Relaxed structures: Aea2 Si2CN4(100) on P3121 GeO2(10-11)

1 cell of Si2CN4(100) on 1 of GeO2(10-11), with [001] along [1-210]; the film is strained by +1.9% and +1.6% in the plane and −1.3% along its normal. The learned potential PET-MAD placed the film on the substrate, for up to three pairs of terminations. DFT then relaxed up to 6 Å on each side of the interface, with the rest of the substrate held and the rest of the film rigid, and the same atoms of each slab alone.

The strained slab of Aea2 Si2CN4(100) alone (7 C, 28 N and 14 Si atoms), relaxed in r2SCAN+rVV10:
49
Lattice="4.9275 0 0 -2.4637 7.081 0 0 0 30.72" pbc="T T F"
N 1.149 2.6 6.639
N 4.005 0.627 7.114
Si -0.317 2.172 7.154
C 1.7 6.497 7.2
N 1.791 5.31 7.283
Si 1.905 3.633 7.703
N 3.606 3.303 7.962
N 1.148 3.475 9.297
Si -0.54 3.865 9.438
N -0.775 5.534 9.69
C -0.738 6.723 9.919
N 1.714 0.831 10.139
Si 1.924 2.498 10.493
N 3.608 2.901 10.661
N 1.148 2.886 11.995
Si -0.541 2.512 12.161
N 4.148 0.865 12.529
C 1.711 6.744 12.668
N 1.685 5.541 12.81
Si 1.922 3.893 13.178
N 3.61 3.517 13.346
N 1.148 3.517 14.683
Si -0.541 3.892 14.851
N -0.779 5.539 15.219
C -0.754 6.741 15.36
N 1.685 0.863 15.5
Si 1.922 2.51 15.867
N 3.611 2.886 16.033
N 1.148 2.886 17.373
Si -0.541 2.512 17.539
N 4.148 0.865 17.907
C 1.711 6.744 18.046
N 1.685 5.541 18.189
Si 1.922 3.893 18.556
N 3.61 3.517 18.724
N 1.14 3.504 20.055
Si -0.542 3.906 20.223
N -0.75 5.574 20.58
C -0.729 6.763 20.793
N 1.701 0.869 21.015
Si 1.921 2.538 21.274
N 3.608 2.93 21.422
N 1.139 3.086 22.756
Si -0.56 2.77 23.019
N 4.262 1.086 23.425
Si 2.151 4.225 23.535
N 1.525 5.77 23.535
C 1.71 6.982 23.486
N -1.312 3.817 24.076
